Relaxed crystal structures

Bi2InO5 (Pnma), relaxed in r2SCAN:
{"group": "Pnma", "cell": {"a": 7.889, "b": 3.734, "c": 16.138}, "sites": [["Bi", "4c", 0.1309, 0.25, 0.25], ["Bi", "4c", 0.1357, 0.25, 0.573], ["In", "4c", 0.123, 0.25, 0.9262], ["O", "4c", 0.3082, 0.25, 0.8269], ["O", "4c", 0.3741, 0.25, 0.4851], ["O", "4c", 0.3749, 0.25, 0.9983], ["O", "4c", 0.3814, 0.25, 0.1964], ["O", "4c", 0.4259, 0.25, 0.6652]]}

In5Bi (R32), relaxed in r2SCAN:
{"group": "R32", "cell": {"a": 5.799, "c": 17.171}, "sites": [["In", "6c", 0, 0, 0.1794], ["In", "9d", 0.3261, 0, 0], ["Bi", "3b", 0, 0, 0.5]]}

In5Bi (P-1), no spin, relaxed in r2SCAN:
{"group": "P-1", "cell": {"a": 4.335, "b": 6.466, "c": 6.482, "alpha": 82.09, "beta": 71.94, "gamma": 77.78}, "sites": [["In", "1a", 0, 0, 0], ["In", "2i", 0.0041, 0.6579, 0.6713], ["In", "2i", 0.4985, 0.6731, 0.1615], ["Bi", "1f", 0.5, 0, 0.5]]}

In5Bi (R32), relaxed in PBEsol:
{"group": "R32", "cell": {"a": 5.751, "c": 16.804}, "sites": [["In", "6c", 0, 0, 0.174], ["In", "9d", 0.3281, 0, 0], ["Bi", "3b", 0, 0, 0.5]]}

Bi5In2O12 (C2/m), relaxed in r2SCAN:
{"group": "C2/m", "cell": {"a": 12.326, "b": 6.49, "c": 7.149, "beta": 105.92}, "sites": [["Bi", "2a", 0, 0, 0], ["Bi", "4i", 0.3063, 0, 0.6473], ["Bi", "4i", 0.309, 0, 0.1374], ["In", "4h", 0, 0.2412, 0.5], ["O", "4i", 0.0208, 0, 0.3101], ["O", "4i", 0.4944, 0, 0.6993], ["O", "8j", 0.1376, 0.2136, 0.0408], ["O", "8j", 0.1776, 0.2946, 0.6026]]}

Bi2In3O8 (C2/m), relaxed in r2SCAN:
{"group": "C2/m", "cell": {"a": 11.556, "b": 6.495, "c": 5.45, "beta": 112.24}, "sites": [["Bi", "4i", 0.2865, 0, 0.835], ["In", "2a", 0, 0, 0], ["In", "4h", 0, 0.259, 0.5], ["O", "4i", 0.1056, 0, 0.4276], ["O", "4i", 0.396, 0, 0.5878], ["O", "8j", 0.1193, 0.2273, 0.9176]]}

Bi2In3O8 (Pm), relaxed in r2SCAN:
{"group": "Pm", "cell": {"a": 11.653, "b": 6.465, "c": 5.449, "beta": 111.63}, "sites": [["Bi", "1a", 0.255, 0, 0.815], ["Bi", "1a", 0.6785, 0, 0.1399], ["Bi", "1b", 0.7783, 0.5, 0.8229], ["Bi", "1b", 0.1961, 0.5, 0.1541], ["In", "1a", -0.0162, 0, -0.0247], ["In", "1b", 0.4739, 0.5, -0.0246], ["In", "2c", -0.0172, 0.2576, 0.4772], ["In", "2c", 0.4752, 0.2409, 0.4839], ["O", "1a", 0.099, 0, 0.421], ["O", "1a", 0.8846, 0, 0.5595], ["O", "1b", 0.5685, 0.5, 0.3876], ["O", "1b", 0.3675, 0.5, 0.5497], ["O", "1a", 0.3617, 0, 0.5719], ["O", "1a", 0.5784, 0, 0.4025], ["O", "1b", 0.8867, 0.5, 0.5815], ["O", "1b", 0.0918, 0.5, 0.4083], ["O", "2c", 0.1136, 0.2101, 0.8896], ["O", "2c", 0.8789, 0.2396, 0.0622], ["O", "2c", 0.5851, 0.2618, 0.8962], ["O", "2c", 0.3555, 0.2531, 0.0575]]}

In5Bi2 (C2/m), relaxed in r2SCAN:
{"group": "C2/m", "cell": {"a": 17.08, "b": 6.472, "c": 8.675, "beta": 120.2}, "sites": [["In", "4g", 0, 0.2516, 0], ["In", "4i", 0.0945, 0, 0.7857], ["In", "4i", 0.4305, 0, 0.6003], ["In", "8j", 0.2081, 0.2596, 0.2264], ["Bi", "4i", 0.1262, 0, 0.4385], ["Bi", "4i", 0.3508, 0, 0.1781]]}

Bi25O38 (P1), relaxed in r2SCAN:
{"group": "P1", "cell": {"a": 8.902, "b": 9.011, "c": 14.571, "alpha": 90.74, "beta": 90.1, "gamma": 109.8}, "sites": [["Bi", "1a", 0, 0, 0], ["Bi", "1a", 0.0061, 0.3304, 0.1839], ["Bi", "1a", 0.0591, 0.9629, 0.2664], ["Bi", "1a", 0.0736, 0.6323, 0.568], ["Bi", "1a", 0.1363, 0.1892, 0.67], ["Bi", "1a", 0.1757, 0.547, 0.8138], ["Bi", "1a", 0.2398, 0.7655, 0.0917], ["Bi", "1a", 0.2858, 0.6655, 0.3359], ["Bi", "1a", 0.3276, 0.051, 0.4777], ["Bi", "1a", 0.3306, 0.3842, 0.0107], ["Bi", "1a", 0.3471, 0.0391, 0.8435], ["Bi", "1a", 0.4051, 0.3031, 0.2663], ["Bi", "1a", 0.4878, 0.8325, 0.6549], ["Bi", "1a", 0.5143, 0.5112, 0.4992], ["Bi", "1a", 0.5447, 0.4557, 0.7516], ["Bi", "1a", 0.5759, 0.7869, 0.9202], ["Bi", "1a", 0.5853, 0.1444, 0.0716], ["Bi", "1a", 0.6352, 0.6966, 0.1583], ["Bi", "1a", 0.6456, 0.0324, 0.3164], ["Bi", "1a", 0.7399, 0.2453, 0.5909], ["Bi", "1a", 0.8064, 0.1997, 0.8385], ["Bi", "1a", 0.8376, 0.5518, 0.3335], ["Bi", "1a", 0.8511, 0.5382, 0.993], ["Bi", "1a", 0.8577, 0.9008, 0.5008], ["Bi", "1a", 0.91, 0.7902, 0.7655], ["O", "1a", 0.0134, 0.8365, 0.5868], ["O", "1a", 0.0238, 0.8535, 0.1022], ["O", "1a", 0.0296, 0.3423, 0.7243], ["O", "1a", 0.0615, 0.0253, 0.7761], ["O", "1a", 0.0683, 0.6394, 0.4125], ["O", "1a", 0.0808, 0.0175, 0.4158], ["O", "1a", 0.0861, 0.5551, 0.0357], ["O", "1a", 0.1232, 0.706, 0.7292], ["O", "1a", 0.1472, 0.6999, 0.2279], ["O", "1a", 0.1484, 0.2354, 0.1075], ["O", "1a", 0.2098, 0.4122, 0.2855], ["O", "1a", 0.26, 0.0832, 0.9689], ["O", "1a", 0.3131, 0.7541, 0.5444], ["O", "1a", 0.338, 0.2766, 0.7883], ["O", "1a", 0.3411, 0.7904, 0.9041], ["O", "1a", 0.3798, 0.9574, 0.3559], ["O", "1a", 0.382, 0.5825, 0.7183], ["O", "1a", 0.3986, 0.6015, 0.0966], ["O", "1a", 0.4517, 0.2781, 0.413], ["O", "1a", 0.5119, 0.3484, 0.0886], ["O", "1a", 0.5258, 0.3595, 0.603], ["O", "1a", 0.5327, 0.8428, 0.2269], ["O", "1a", 0.5525, 0.5476, 0.9077], ["O", "1a", 0.5705, 0.5284, 0.2854], ["O", "1a", 0.5758, 0.0382, 0.5413], ["O", "1a", 0.5781, 0.1512, 0.9104], ["O", "1a", 0.6264, 0.206, 0.2311], ["O", "1a", 0.6399, 0.7296, 0.5943], ["O", "1a", 0.6611, 0.2072, 0.7265], ["O", "1a", 0.6992, 0.8901, 0.8006], ["O", "1a", 0.7029, 0.8932, 0.0439], ["O", "1a", 0.7575, 0.5686, 0.4668], ["O", "1a", 0.8179, 0.2875, 0.0458], ["O", "1a", 0.8465, 0.7797, 0.2976], ["O", "1a", 0.8778, 0.4558, 0.8616], ["O", "1a", 0.899, 0.0941, 0.2399], ["O", "1a", 0.8967, 0.0908, 0.5996], ["O", "1a", 0.9534, 0.7849, 0.9105]]}

In2Bi (P63/mmc), relaxed in r2SCAN:
{"group": "P6_3/mmc", "cell": {"a": 5.543, "c": 6.535}, "sites": [["In", "2a", 0, 0, 0], ["In", "2c", "1/3", "2/3", 0.25], ["Bi", "2d", "1/3", "2/3", 0.75]]}
